Relaxed crystal structures

CoRuF6 (R-3), relaxed in r2SCAN+U:
{"group": "R-3", "cell": {"a": 5.019, "c": 13.706}, "sites": [["Co", "3a", 0, 0, 0], ["Ru", "3b", 0, 0, 0.5], ["F", "18f", 0.0125, 0.3645, 0.2487]]}

CoZrF6 (P-1), relaxed in r2SCAN+U:
{"group": "P-1", "cell": {"a": 5.378, "b": 5.401, "c": 5.615, "alpha": 62.07, "beta": 62.08, "gamma": 60.81}, "sites": [["Co", "1a", 0, 0, 0], ["Zr", "1h", 0.5, 0.5, 0.5], ["F", "2i", 0.158, 0.7474, 0.7485], ["F", "2i", 0.2489, 0.6527, 0.2511], ["F", "2i", 0.3461, 0.1564, 0.7448]]}

CoSnF6 (R-3), relaxed in r2SCAN+U:
{"group": "R-3", "cell": {"a": 5.175, "c": 13.854}, "sites": [["Co", "3a", 0, 0, 0], ["Sn", "3b", 0, 0, 0.5], ["F", "18f", 0.0066, 0.3728, 0.2489]]}

CoScI4F (P-42c), relaxed in r2SCAN+U:
{"group": "P-42c", "cell": {"a": 8.028, "c": 7.978}, "sites": [["Sc", "2e", 0, 0, 0], ["F", "2a", 0, 0, 0.25], ["Co", "2b", 0.5, 0, 0.25], ["I", "8n", 0.317, 0.1753, 0.0386]]}

LuCoI4F (P-42c), relaxed in r2SCAN+U:
{"group": "P-42c", "cell": {"a": 8.098, "c": 8.397}, "sites": [["Lu", "2e", 0, 0, 0], ["F", "2a", 0, 0, 0.25], ["Co", "2b", 0.5, 0, 0.25], ["I", "8n", 0.3209, 0.1805, 0.0525]]}

YCoI4F (P-42c), relaxed in r2SCAN+U:
{"group": "P-42c", "cell": {"a": 8.159, "c": 8.551}, "sites": [["Y", "2e", 0, 0, 0], ["F", "2a", 0, 0, 0.25], ["Co", "2b", 0.5, 0, 0.25], ["I", "8n", 0.3238, 0.1827, 0.0583]]}
